Relaxed point defects in Te2CaBa (R-3m)

Each is one defect in a periodic cell, named by the atoms that it adds and removes. Nearby atoms may have rearranged, and its site needn't be the most stable one. Unless it was free, the lattice is the bulk crystal's, which may come from another functional.

One Te vacancy (Ba12Ca12Te23, charge +2), loosely relaxed in r2SCAN+rVV10:
47
Lattice="-9.4358 2.7239 -7.7379 -2.3589 -9.5336 -7.7379 -11.7947 1.3619 7.7379" pbc="T T T"
Ba -11.8 -3.959 -11.736
Te -14.137 -2.789 -9.479
Te -9.481 -2.762 -9.451
Te -7.13 -6.839 -9.45
Ca -18.871 -5.439 -7.755
Ca -23.576 -5.443 -7.738
Ca -11.804 -1.38 -7.75
Ca -14.369 -5.326 -7.588
Ca -9.216 -5.325 -7.582
Te -9.492 -8.145 -6.099
Te -11.796 -4.152 -6.099
Te -14.202 -0.033 -6.053
Te -4.713 -8.172 -5.996
Te -21.251 -4.102 -5.971
Te -6.983 -4.034 -5.955
Te -9.431 0.002 -5.998
Te -16.592 -4.054 -5.944
Ba -11.892 1.302 -4.014
Ba -6.965 1.287 -3.997
Ba -16.481 -6.821 -3.85
Ba -11.796 -6.814 -3.873
Ba -7.093 -6.811 -3.886
Ba -14.142 -2.735 -3.862
Ba -9.442 -2.742 -3.887
Ba -16.515 1.37 -3.863
Ba -18.901 -2.747 -3.79
Ba -4.675 -2.706 -3.817
Te -11.739 -1.311 -1.759
Te -14.078 2.738 -1.759
Te -9.446 -5.458 -1.74
Te -14.145 -5.442 -1.723
Te -16.492 -1.353 -1.738
Te -2.337 -1.354 -1.699
Te -7.117 -1.324 -1.743
Te -18.856 2.724 -1.725
Ca -16.495 -4.07 -0.022
Ca -11.785 -4.097 -0.017
Ca -7.113 -4.111 -0.024
Ca -18.847 0.004 -0.02
Ca -14.112 0.017 -0.048
Ca -4.735 -0.006 -0.01
Ca -9.434 -0.257 0.15
Te -11.734 1.393 1.638
Te -14.132 -2.672 1.697
Te -16.449 1.348 1.697
Te -9.446 -2.816 1.794
Ba -11.785 -1.334 3.887

One Ba vacancy (Ba11Ca12Te24, charge -2), relaxed in r2SCAN+rVV10:
47
Lattice="-9.4358 2.7239 -7.7379 -2.3589 -9.5336 -7.7379 -11.7947 1.3619 7.7379" pbc="T T T"
Ba -11.807 -4.064 -11.61
Te -11.795 -6.808 -9.507
Te -7.054 -6.806 -9.504
Te -14.184 -2.729 -9.501
Te -9.422 -2.703 -9.506
Ca -18.903 -5.428 -7.773
Ca -14.123 -5.464 -7.71
Ca -9.467 -5.461 -7.724
Ca -11.806 -1.391 -7.73
Te -9.429 -8.171 -6.072
Te -11.796 -4.076 -6.074
Te -4.74 -8.168 -5.981
Te -21.229 -4.082 -5.976
Te -16.511 -4.093 -6.005
Te -7.071 -4.079 -6.029
Te -14.185 -0.013 -5.988
Te -9.449 -0.014 -5.979
Ba -16.383 -6.806 -3.87
Ba -7.207 -6.806 -3.875
Ba -14.097 -2.823 -3.874
Ba -9.501 -2.834 -3.877
Ba -18.851 -2.711 -3.871
Ba -4.719 -2.723 -3.872
Ba -7.066 1.345 -3.872
Ba -11.816 1.355 -3.875
Ba -16.575 1.467 -3.872
Te -7.099 -1.382 -1.762
Te -16.483 -1.341 -1.759
Te -14.162 -5.443 -1.671
Te -9.429 -5.442 -1.677
Te -11.786 -1.369 -1.746
Te -2.366 -1.362 -1.715
Te -18.873 2.721 -1.669
Te -14.158 2.735 -1.741
Ca -14.123 -8.151 -0.019
Ca -16.481 -4.087 -0.018
Ca -11.795 -4.12 -0.037
Ca -7.103 -4.097 -0.009
Ca -18.862 0.035 -0.015
Ca -14.129 0.015 0.003
Ca -9.438 0.038 0.029
Ca -4.752 0.01 0.01
Te -9.447 -2.715 1.737
Te -11.805 1.361 1.671
Te -14.134 -2.7 1.755
Te -16.484 1.371 1.757
Ba -11.73 -1.247 3.869

One Ca vacancy (Ba12Ca11Te24, charge -2), relaxed in r2SCAN+rVV10:
47
Lattice="-9.4358 2.7239 -7.7379 -2.3589 -9.5336 -7.7379 -11.7947 1.3619 7.7379" pbc="T T T"
Ba -11.795 -4.127 -11.704
Te -11.797 -6.815 -9.489
Te -7.103 -6.806 -9.49
Te -9.445 -2.755 -9.489
Te -14.148 -2.749 -9.476
Ca -11.762 -1.346 -7.76
Ca -18.899 -5.47 -7.72
Ca -14.149 -5.459 -7.74
Ca -9.454 -5.463 -7.748
Ca -4.697 -5.486 -7.739
Te -14.146 0.001 -6.053
Te -9.471 -8.165 -6.01
Te -4.81 -8.125 -5.986
Te -16.492 -4.098 -6.008
Te -11.805 -4.127 -6.011
Te -7.103 -4.103 -6.039
Te -21.143 -4.04 -5.976
Te -9.434 -0.106 -5.988
Ba -11.747 1.384 -3.978
Ba -7.106 1.375 -3.964
Ba -7.108 -6.814 -3.863
Ba -9.452 -2.757 -3.863
Ba -18.835 -2.707 -3.862
Ba -14.134 -2.697 -3.881
Ba -4.751 -2.747 -3.881
Ba -16.475 1.358 -3.882
Ba -16.477 -6.831 -3.779
Ba -11.839 -6.839 -3.767
Te -14.152 -5.348 -1.755
Te -2.443 -1.416 -1.769
Te -18.775 2.672 -1.755
Te -9.439 -5.458 -1.693
Te -16.483 -1.352 -1.705
Te -7.094 -1.356 -1.735
Te -11.781 -1.328 -1.738
Te -14.112 2.709 -1.734
Ca -11.823 -4.107 0.015
Ca -7.075 -4.089 -0.004
Ca -18.888 0.032 -0.004
Ca -14.128 0.007 0.002
Ca -9.437 0.003 -0.004
Ca -4.686 0.015 -0.023
Te -14.142 -2.699 1.746
Te -9.437 -2.706 1.732
Te -16.479 1.351 1.745
Te -11.787 1.361 1.746
Ba -11.79 -1.327 3.96

One interstitial Ba atom (Ba13Ca12Te24, charge +2), loosely relaxed in r2SCAN+rVV10:
49
Lattice="-9.4358 2.7239 -7.7379 -2.3589 -9.5336 -7.7379 -11.7947 1.3619 7.7379" pbc="T T T"
Ba -11.832 -4.176 -11.571
Te -11.875 -6.864 -9.462
Te -7.124 -6.864 -9.51
Te -9.503 -2.744 -9.51
Te -14.162 -2.814 -9.389
Ca -4.708 -5.864 -7.915
Ca -7.424 -1.158 -7.914
Ca -9.56 -5.518 -7.814
Ca -18.859 -5.316 -7.779
Ca -14.156 -5.462 -7.689
Ca -23.526 -5.415 -7.726
Ca -16.551 -1.388 -7.652
Ca -11.795 -1.395 -7.691
Te -9.422 -8.158 -6.027
Te -4.718 -8.229 -5.997
Te -7.333 -4.225 -6.035
Te -21.244 -4.099 -6.013
Te -16.511 -4.095 -5.984
Te -11.779 -4.088 -6.024
Te -14.164 -0.01 -6.035
Te -9.483 0.024 -6.001
Ba -11.715 -6.768 -3.896
Ba -7.053 -6.826 -3.871
Ba -18.927 -2.759 -3.918
Ba -14.105 -2.75 -3.931
Ba -9.448 -2.696 -3.865
Ba -11.836 1.335 -3.883
Ba -16.504 1.413 -3.934
Ba -16.467 -6.801 -3.849
Ba -7.164 1.366 -3.837
Ba -4.711 -2.727 -3.272
Te -16.515 -1.366 -1.948
Te -14.072 -5.463 -1.77
Te -9.365 -5.41 -1.769
Te -18.839 2.791 -1.77
Te -14.154 2.779 -1.753
Te -11.754 -1.389 -1.745
Te -7.155 -1.33 -1.647
Te -2.27 -1.314 -1.646
Ca -13.793 0.217 -0.156
Ca -11.672 -4.146 -0.04
Ca -4.738 0.011 0.049
Ca -9.447 0.001 0.052
Ba -16.494 -1.36 1.14
Te -13.899 -2.903 1.776
Te -9.441 -2.72 1.754
Te -11.747 1.385 1.781
Te -16.532 1.661 1.766
Ba -11.762 -1.333 3.89
